Relaxed structures from a DFT study of W on Ge's site in GeO2 (P42/mnm)

They can include metastable forms and reference structures, such as a clean host or a free molecule. Learned potentials proposed many of the starting structures, and made any amorphous part.

A periodic cell (Ge47O96W, charge +2), relaxed in r2SCAN:
144
Lattice="0 8.8232 8.6103 8.8232 0 -8.6103 0 8.8232 -8.6103" pbc="T T T"
O 7.463 7.471 -14.351
Ge 8.821 8.825 -14.354
Ge 6.618 6.615 -12.914
O 7.966 9.68 -12.918
Ge 6.617 11.029 -12.896
Ge 8.815 4.404 -11.487
O 7.48 7.468 -11.479
Ge 4.419 8.831 -11.472
O 5.762 10.175 -11.476
O 7.471 11.884 -11.476
Ge 8.815 13.227 -11.472
O 7.969 9.677 -10.065
O 5.265 12.381 -10.065
O 7.97 5.265 -10.042
Ge 6.615 6.62 -10.045
O 5.273 7.972 -10.041
O 3.56 9.686 -10.041
Ge 6.617 11.029 -10.044
O 7.96 14.086 -10.041
Ge 8.821 0.002 -8.605
O 7.458 3.048 -8.613
Ge 4.413 4.41 -8.605
Ge 8.762 4.351 -8.618
O 5.771 5.764 -8.609
O 3.064 7.476 -8.598
O 7.493 7.473 -8.605
Ge 4.414 8.826 -8.608
Ge 8.784 8.862 -8.636
O 5.765 10.177 -8.612
O 7.469 11.881 -8.612
Ge 4.449 13.197 -8.636
Ge 8.82 13.232 -8.608
O 7.961 0.862 -7.174
Ge 6.616 2.206 -7.174
O 5.273 3.55 -7.174
O 3.56 5.263 -7.174
O 7.976 5.264 -7.174
Ge 2.205 6.618 -7.174
Ge 6.609 6.623 -7.174
O 0.85 7.972 -7.174
O 5.276 7.976 -7.174
O 3.564 9.688 -7.174
O 7.964 9.682 -7.174
Ge 2.211 11.021 -7.174
Ge 6.617 11.029 -7.174
O 5.269 12.377 -7.174
O 7.958 14.082 -7.174
Ge 6.624 15.435 -7.174
O 1.347 5.759 -5.75
O 3.064 7.476 -5.75
O 5.775 1.364 -5.736
O 7.458 3.048 -5.736
O 3.059 3.052 -5.74
Ge 4.413 4.41 -5.744
Ge 8.762 4.351 -5.731
O 5.771 5.764 -5.74
O 7.493 7.473 -5.743
Ge 4.414 8.826 -5.741
Ge 8.784 8.862 -5.713
O 1.351 10.183 -5.74
O 5.765 10.177 -5.736
O 3.061 11.906 -5.743
O 7.469 11.881 -5.736
Ge 4.449 13.197 -5.713
Ge 8.82 13.232 -5.741
O 5.74 14.585 -5.743
Ge 2.203 2.207 -4.304
O 5.268 3.555 -4.308
O 3.554 5.269 -4.315
O 7.97 5.265 -4.307
Ge 2.205 6.617 -4.341
Ge 6.615 6.62 -4.304
O 0.857 7.966 -4.315
O 5.273 7.972 -4.308
O 3.56 9.686 -4.308
O 7.969 9.677 -4.284
Ge 2.207 11.028 -4.304
Ge 6.617 11.029 -4.305
O 0.852 12.382 -4.307
O 5.265 12.381 -4.284
O 3.54 14.106 -4.314
O 7.96 14.086 -4.308
O 5.264 16.793 -4.306
Ge 2.205 15.441 -4.209
O 3.056 3.069 -2.868
Ge 4.404 4.418 -2.887
O 1.345 5.757 -2.9
O 5.754 5.766 -2.869
O 3.066 7.478 -2.9
O 7.48 7.468 -2.87
Ge 0.006 8.817 -2.887
Ge 4.419 8.831 -2.877
O 1.354 10.166 -2.869
O 5.762 10.175 -2.872
O 3.056 11.892 -2.87
O 7.471 11.884 -2.872
Ge 4.404 13.242 -2.852
O 5.754 14.59 -2.87
O 1.345 14.58 -2.839
O 3.066 16.301 -2.839
Ge 2.205 6.618 -1.53
Ge 6.617 11.029 -1.453
Ge 2.207 2.205 -1.435
O 0.852 3.559 -1.432
O 3.54 5.283 -1.424
Ge 6.618 6.615 -1.435
O 0.871 7.952 -1.424
O 5.264 7.97 -1.432
O 3.558 9.676 -1.432
O 7.966 9.68 -1.431
Ge 2.203 11.03 -1.435
O 0.85 12.373 -1.431
O 5.268 12.378 -1.431
O 3.554 14.092 -1.424
Ge 2.205 15.441 -1.397
O 0.857 16.789 -1.423
O 1.351 1.36 0.002
O 3.061 3.083 0.005
O 1.339 5.751 -0.01
O 5.74 5.762 0.005
O 3.072 7.484 -0.009
O 7.463 7.471 0.002
Ge 4.471 8.883 -0.007
O 1.35 10.152 0.005
O 5.775 10.187 -0.002
O 3.059 11.875 0.002
O 1.347 14.582 0.012
O 0.852 3.565 1.436
O 3.564 5.258 1.436
W 2.205 6.617 1.436
O 0.846 7.976 1.436
O 5.258 7.971 1.436
O 3.558 9.671 1.436
Ge 2.2 11.037 1.436
O 0.847 12.37 1.436
O 1.339 5.751 2.881
O 3.072 7.484 2.881
Ge 4.471 8.883 2.879
O 1.35 10.152 2.867
O 0.871 7.952 4.296
O 3.558 9.676 4.304
O 0.85 12.373 4.303
O 1.354 10.166 5.74
Ge 0.006 8.817 5.759

A periodic cell (Ge47O96W, charge +1, net moment 1 μB), relaxed in r2SCAN:
144
Lattice="0 8.8232 8.6103 8.8232 0 -8.6103 0 8.8232 -8.6103" pbc="T T T"
O 7.471 7.477 -14.348
Ge 8.82 8.826 -14.335
O 7.973 5.274 -12.923
O 7.968 9.678 -12.901
Ge 6.617 11.029 -12.881
O 7.472 7.462 -11.477
Ge 4.407 8.82 -11.477
O 5.759 10.171 -11.467
O 7.475 11.888 -11.467
O 7.954 5.243 -10.045
Ge 6.614 6.618 -10.045
O 5.261 7.96 -10.045
O 3.547 9.673 -10.045
O 7.971 9.675 -10.045
Ge 6.617 11.029 -10.045
O 5.263 12.383 -10.045
O 7.973 14.099 -10.045
Ge 4.378 4.445 -8.582
O 5.759 5.746 -8.611
O 3.058 7.471 -8.608
O 7.472 7.462 -8.612
Ge 0.033 8.79 -8.582
Ge 4.407 8.82 -8.612
O 5.759 10.171 -8.622
O 7.475 11.888 -8.622
O 7.482 3.071 -8.528
O 7.971 0.852 -7.166
O 5.263 3.56 -7.166
O 3.549 5.275 -7.157
O 7.973 5.274 -7.166
Ge 2.205 6.618 -7.172
Ge 6.617 6.616 -7.173
O 0.862 7.961 -7.157
O 5.263 7.961 -7.181
O 3.549 9.675 -7.181
O 7.968 9.678 -7.188
Ge 2.204 11.03 -7.173
Ge 6.617 11.029 -7.208
O 5.266 12.381 -7.188
O 7.971 14.098 -7.181
Ge 6.617 15.442 -7.173
Ge 6.617 2.206 -7.09
Ge 8.82 8.826 -5.754
O 5.758 10.17 -5.78
O 7.476 11.888 -5.78
Ge 4.414 13.232 -5.754
O 5.758 1.347 -5.699
O 3.065 3.06 -5.738
O 7.476 3.065 -5.699
Ge 4.414 4.409 -5.725
O 1.351 5.763 -5.74
O 5.764 5.759 -5.738
O 3.06 7.472 -5.74
O 7.471 7.477 -5.741
Ge 4.405 8.817 -5.749
O 1.346 10.176 -5.738
O 3.065 11.883 -5.741
O 5.764 14.582 -5.741
Ge 6.617 11.029 -4.389
O 0.861 3.562 -4.313
O 5.266 3.558 -4.291
O 3.554 5.269 -4.299
O 7.971 5.275 -4.298
Ge 2.205 6.618 -4.311
Ge 6.617 6.619 -4.306
O 0.857 7.966 -4.299
O 5.261 7.962 -4.313
O 3.55 9.674 -4.313
O 7.971 9.675 -4.313
Ge 2.207 11.029 -4.306
O 0.862 12.384 -4.298
O 5.263 12.383 -4.313
O 3.549 14.098 -4.322
Ge 6.617 15.44 -4.306
O 5.263 16.784 -4.298
O 5.752 10.164 -2.951
O 7.482 11.894 -2.951
O 3.05 3.061 -2.867
Ge 0.025 4.437 -2.882
Ge 4.409 4.414 -2.865
O 1.354 5.766 -2.868
O 5.762 5.773 -2.867
O 3.057 7.469 -2.868
O 7.475 7.489 -2.868
Ge 0.002 8.821 -2.865
Ge 4.386 8.798 -2.882
O 1.361 10.174 -2.867
O 3.077 11.887 -2.868
Ge 0.004 13.239 -2.867
Ge 4.378 13.269 -2.897
O 1.353 14.588 -2.871
O 5.759 14.57 -2.868
O 3.058 16.294 -2.871
Ge 2.206 2.203 -1.434
O 0.831 3.543 -1.434
O 3.552 5.272 -1.434
Ge 2.205 6.618 -1.434
Ge 6.62 6.618 -1.434
O 0.859 7.964 -1.434
O 5.28 7.992 -1.434
O 3.58 9.692 -1.434
O 7.981 9.666 -1.434
Ge 2.205 11.033 -1.434
W 6.617 11.029 -1.434
O 0.864 12.385 -1.434
O 5.253 12.393 -1.434
O 3.551 14.095 -1.434
Ge 2.205 15.441 -1.434
O 0.86 16.787 -1.434
O 1.334 1.348 0
O 3.05 3.061 -0.002
Ge 0.025 4.437 0.014
Ge 4.409 4.414 -0.004
O 1.354 5.766 -0.001
O 5.762 5.773 -0.002
O 3.057 7.469 -0.001
O 7.475 7.489 0
Ge 0.002 8.821 -0.004
Ge 4.386 8.798 0.014
O 1.361 10.174 -0.002
O 3.077 11.887 0
Ge 0.004 13.239 -0.002
O 1.353 14.588 0.002
O 5.752 10.165 0.082
O 0.861 3.562 1.444
O 3.554 5.269 1.43
Ge 2.205 6.618 1.443
O 0.857 7.966 1.43
O 5.261 7.962 1.444
O 3.55 9.674 1.444
Ge 2.207 11.029 1.438
O 0.862 12.384 1.43
Ge 0.006 4.418 2.881
O 1.351 5.763 2.871
O 3.06 7.472 2.871
Ge 4.405 8.817 2.881
O 1.346 10.176 2.869
Ge 0.006 13.242 2.861
Ge 2.205 6.618 4.303
O 0.862 7.961 4.289
O 3.549 9.675 4.312
Ge 2.204 11.03 4.304
Ge 0.033 8.79 5.713
O 1.334 10.172 5.742

A periodic cell (Ge47O96W, net moment 2 μB), relaxed in r2SCAN:
144
Lattice="0 8.8232 8.6103 8.8232 0 -8.6103 0 8.8232 -8.6103" pbc="T T T"
O 7.468 7.479 -14.349
Ge 8.82 8.826 -14.342
O 7.984 5.291 -12.931
Ge 6.62 6.617 -12.916
O 5.265 7.964 -12.908
O 7.969 9.678 -12.903
Ge 6.617 11.029 -12.889
O 7.475 7.469 -11.476
Ge 4.407 8.82 -11.476
O 5.759 10.172 -11.469
O 7.474 11.887 -11.469
O 7.958 5.25 -10.044
Ge 6.618 6.615 -10.044
O 5.264 7.963 -10.044
O 3.551 9.677 -10.044
O 7.969 9.677 -10.044
Ge 6.617 11.029 -10.044
O 5.264 12.382 -10.044
O 7.969 14.096 -10.044
Ge 4.385 4.438 -8.593
O 5.761 5.76 -8.607
O 3.061 7.473 -8.605
O 7.475 7.469 -8.612
Ge 0.025 8.798 -8.593
Ge 4.407 8.82 -8.611
O 5.759 10.172 -8.619
O 7.474 11.887 -8.619
O 7.504 3.093 -8.491
O 7.975 0.848 -7.164
O 5.259 3.564 -7.164
O 3.548 5.275 -7.163
O 7.984 5.291 -7.157
Ge 2.205 6.618 -7.173
Ge 6.62 6.617 -7.172
O 0.862 7.961 -7.163
O 5.265 7.964 -7.18
O 3.551 9.678 -7.18
O 7.968 9.678 -7.185
Ge 2.205 11.033 -7.172
Ge 6.617 11.03 -7.199
O 5.265 12.381 -7.185
O 7.969 14.095 -7.18
Ge 6.613 15.442 -7.172
Ge 6.617 2.206 -7.113
O 5.759 10.171 -5.776
O 7.475 11.888 -5.776
O 5.758 1.348 -5.701
O 3.066 3.058 -5.739
O 7.475 3.064 -5.701
Ge 4.414 4.409 -5.731
O 1.352 5.765 -5.743
O 5.765 5.757 -5.739
O 3.058 7.471 -5.742
O 7.468 7.479 -5.739
Ge 4.406 8.819 -5.749
Ge 8.82 8.826 -5.746
O 1.344 10.178 -5.739
O 3.066 11.881 -5.739
Ge 4.414 13.233 -5.746
O 5.765 14.58 -5.739
Ge 6.617 11.03 -4.364
O 3.551 0.854 -4.297
Ge 2.205 2.21 -4.306
O 0.878 3.574 -4.321
O 5.265 3.558 -4.292
O 3.554 5.269 -4.302
O 7.969 5.272 -4.297
Ge 2.205 6.618 -4.309
Ge 6.613 6.618 -4.306
O 5.25 7.945 -4.321
O 0.856 7.967 -4.302
O 3.532 9.662 -4.321
O 7.975 9.671 -4.313
Ge 2.206 11.026 -4.306
O 0.859 12.381 -4.297
O 5.259 12.388 -4.313
O 3.548 14.098 -4.314
O 5.729 10.142 -2.986
O 7.504 11.917 -2.987
O 3.056 3.064 -2.866
Ge 0.01 4.423 -2.886
Ge 4.409 4.414 -2.866
O 1.352 5.765 -2.868
O 5.759 5.767 -2.866
O 3.058 7.471 -2.868
O 7.472 7.476 -2.871
Ge 0.001 8.822 -2.866
Ge 4.4 8.813 -2.886
O 1.354 10.172 -2.866
O 3.063 11.885 -2.871
Ge 0.003 13.239 -2.866
Ge 4.385 13.261 -2.885
O 1.35 14.586 -2.872
O 5.761 14.583 -2.871
O 3.061 16.297 -2.872
Ge 2.202 2.207 -1.434
O 0.837 3.547 -1.434
O 3.553 5.27 -1.434
Ge 2.205 6.618 -1.434
Ge 6.616 6.621 -1.434
O 0.858 7.965 -1.434
O 5.276 7.986 -1.434
O 8.008 9.638 -1.434
O 3.573 9.689 -1.434
Ge 2.208 11.028 -1.434
W 6.617 11.03 -1.434
O 0.86 12.382 -1.434
O 5.226 12.421 -1.434
O 3.537 14.109 -1.434
Ge 2.205 15.441 -1.434
O 0.873 16.773 -1.434
O 1.347 1.351 0.004
O 3.056 3.064 -0.001
Ge 0.01 4.423 0.019
Ge 4.409 4.414 -0.001
O 1.352 5.765 0.001
O 5.759 5.767 -0.001
O 3.058 7.471 0.001
O 7.472 7.476 0.004
Ge 0.001 8.822 -0.001
Ge 4.4 8.813 0.019
O 1.354 10.172 -0.001
O 3.063 11.885 0.004
Ge 0.003 13.239 -0.001
O 1.35 14.586 0.005
O 5.729 10.142 0.119
O 3.554 5.269 1.435
Ge 2.205 6.618 1.442
O 0.856 7.967 1.435
Ge 2.206 11.026 1.439
O 0.859 12.381 1.43
O 0.878 3.573 1.453
O 5.249 7.945 1.454
O 3.532 9.662 1.454
Ge 0.004 4.417 2.881
O 1.352 5.765 2.875
O 3.058 7.471 2.875
Ge 4.406 8.819 2.881
O 1.344 10.178 2.872
Ge 0.004 13.24 2.862
Ge 2.205 6.618 4.306
O 0.862 7.961 4.296
Ge 0.025 8.798 5.725
O 1.347 10.174 5.74
